Relaxed surfaces of CoFe2Te3 (Imm2)

Miller indices refer to the conventional cell with roughly a = 4.2 Å, b = 12.6 Å, c = 6.1 Å. A slab's termination, or an adsorbate's site, needn't be the most stable one. Unless it was free, the lattice is the bulk crystal's, which may come from another functional.

A (010) slab (4 Co, 8 Fe and 12 Te atoms), relaxed in r2SCAN with the first 8 atoms held:
24
Lattice="6.1641 0 0 0 8.4592 0 0 0 24.7929" pbc="T T F"
Fe 6.159 0.219 11.313
Te 4.587 2.336 11.325
Fe 6.159 4.449 11.313
Te 4.587 6.565 11.325
Te 1.505 0.073 13.468
Fe 3.077 2.19 13.48
Te 1.505 4.303 13.468
Fe 3.077 6.419 13.48
Te 4.481 2.378 6.964
Te 4.481 6.608 6.964
Fe 5.528 0.268 8.001
Fe 5.528 4.498 8.001
Co 3.142 2.447 9.166
Co 3.142 6.677 9.166
Te 1.636 0.325 9.274
Te 1.636 4.554 9.274
Te 4.718 2.084 15.519
Te 4.718 6.314 15.519
Co 0.06 4.191 15.627
Co 0.06 8.421 15.627
Fe 2.446 2.141 16.791
Fe 2.446 6.37 16.791
Te 1.399 0.03 17.829
Te 1.399 4.26 17.829

A (130) slab (4 Co, 8 Fe and 12 Te atoms, net moment 2 μB), relaxed in r2SCAN with the first 12 atoms held:
24
Lattice="6.1641 0 0 3.0821 9.1785 0 0 0 24.4923" pbc="T T F"
Fe 6.159 3.095 10.051
Co 3.078 6.119 10.054
Fe 6.159 9.144 10.058
Te 1.505 1.501 11.509
Te 4.587 4.618 11.521
Te 7.76 7.649 11.515
Co 6.16 0 12.975
Fe 3.077 3.024 12.979
Fe 6.159 6.154 12.972
Te 4.678 1.53 14.436
Te 7.669 4.56 14.43
Te 4.587 7.677 14.441
Te 4.651 1.495 8.218
Te 4.653 7.574 8.47
Te 7.656 4.661 8.57
Fe 8.262 8.14 8.881
Fe 0.874 0.833 8.997
Co 2.512 2.462 9.251
Fe 3.114 0.018 15.978
Co 6.177 3.045 15.988
Fe 3.05 6.08 15.976
Te 2.041 1.995 17.328
Te 4.154 4.107 17.325
Te 7.668 7.59 17.362

A (130) slab (4 Co, 8 Fe and 12 Te atoms, net moment 1 μB), relaxed in r2SCAN with the first 12 atoms held:
24
Lattice="6.1641 0 0 3.0821 9.1785 0 0 0 24.4923" pbc="T T F"
Fe 6.159 3.095 10.051
Co 3.078 6.119 10.054
Fe 6.159 9.144 10.058
Te 1.505 1.501 11.509
Te 4.587 4.618 11.521
Te 7.76 7.649 11.515
Co 6.16 0 12.975
Fe 3.077 3.024 12.979
Fe 6.159 6.154 12.972
Te 4.678 1.53 14.436
Te 7.669 4.56 14.43
Te 4.587 7.677 14.441
Te 4.643 1.525 8.266
Te 7.657 4.658 8.542
Te 4.685 7.607 8.453
Fe 0.931 0.899 8.918
Fe 8.353 8.234 8.932
Co 2.634 2.621 9.469
Fe 3.12 0.01 15.977
Co 6.187 3.039 15.981
Fe 3.032 6.11 15.984
Te 2.073 2.027 17.325
Te 4.165 4.067 17.33
Te 7.603 7.563 17.389

A (031) slab (6 Co, 12 Fe and 18 Te atoms), relaxed in r2SCAN with the first 12 atoms held:
36
Lattice="8.4592 0 0 1.8207 11.2101 0 0 0 22.1544" pbc="T T F"
Te 1.894 1.097 10.615
Te 6.124 1.097 10.615
Te 1.747 8.553 10.641
Te 5.977 8.553 10.641
Te 3.936 4.9 10.679
Te 8.165 4.9 10.679
Fe 4.011 2.4 11.495
Fe 8.24 2.4 11.495
Co 1.821 6.122 11.517
Co 6.05 6.122 11.517
Fe 3.86 9.844 11.539
Fe 8.09 9.844 11.539
Te 5.832 11.088 7.123
Te 10.061 11.088 7.123
Te 3.811 7.283 7.205
Te 8.041 7.283 7.205
Te 1.84 3.551 7.257
Te 6.069 3.551 7.257
Fe 1.678 8.623 7.948
Fe 5.907 8.623 7.948
Co 1.873 1.046 8.015
Co 6.102 1.046 8.015
Fe 3.947 4.823 8.009
Fe 8.177 4.823 8.009
Co 5.677 10.953 12.705
Co 9.907 10.953 12.705
Fe 3.6 7.228 12.833
Fe 7.83 7.228 12.833
Fe 1.526 3.555 12.883
Fe 5.756 3.555 12.883
Te 3.703 2.247 14.016
Te 7.932 2.247 14.016
Te 1.535 6.024 14.039
Te 5.764 6.024 14.039
Te 3.59 9.775 14.024
Te 7.82 9.775 14.024

A (130) slab (8 Co, 16 Fe and 24 Te atoms, net moment 2 μB), relaxed in r2SCAN with the first 18 atoms held:
48
Lattice="9.6821 0 0 3.9244 11.6869 0 0 0 25.9505" pbc="T T F"
Te 1.923 0.922 11.515
Te 5.806 2.965 11.509
Te 9.742 4.894 11.521
Te 3.885 6.765 11.515
Te 7.768 8.808 11.509
Te 11.704 10.738 11.521
Fe 6.75 0.99 12.979
Fe 1.016 2.915 12.972
Co 4.864 4.874 12.975
Fe 8.712 6.833 12.979
Fe 2.978 8.759 12.972
Co 6.826 10.717 12.975
Te 8.706 1.991 14.43
Te 2.96 3.921 14.441
Te 6.785 5.792 14.436
Te 10.668 7.835 14.43
Te 4.922 9.764 14.441
Te 8.747 11.635 14.436
Te 10.65 7.838 8.275
Te 4.83 9.836 8.447
Te 2.831 4.03 8.544
Te 6.694 5.851 8.451
Te 8.158 1.655 8.632
Te 5.466 0.395 8.654
Fe 4.135 6.22 8.876
Co 8.308 7.664 9.249
Fe 3.039 8.498 9.669
Fe 9.771 9.801 9.896
Co 9.631 0.006 10
Fe 3.858 2.051 9.957
Fe 7.75 3.905 9.999
Co 11.539 6.002 9.997
Fe 5.763 7.963 9.99
Fe 11.528 5.76 15.886
Co 9.568 9.696 15.935
Fe 3.932 1.947 15.956
Co 7.813 3.958 15.999
Fe 5.798 7.69 16.036
Fe 9.517 0.028 16.07
Co 3.607 9.114 16.585
Fe 5.787 10.207 16.982
Fe 10.983 7.941 17.151
Te 5.877 2.827 17.3
Te 1.858 1.027 17.418
Te 9.64 5.238 17.468
Te 3.725 6.788 17.523
Te 7.741 8.634 17.475
Te 11.47 10.555 17.553
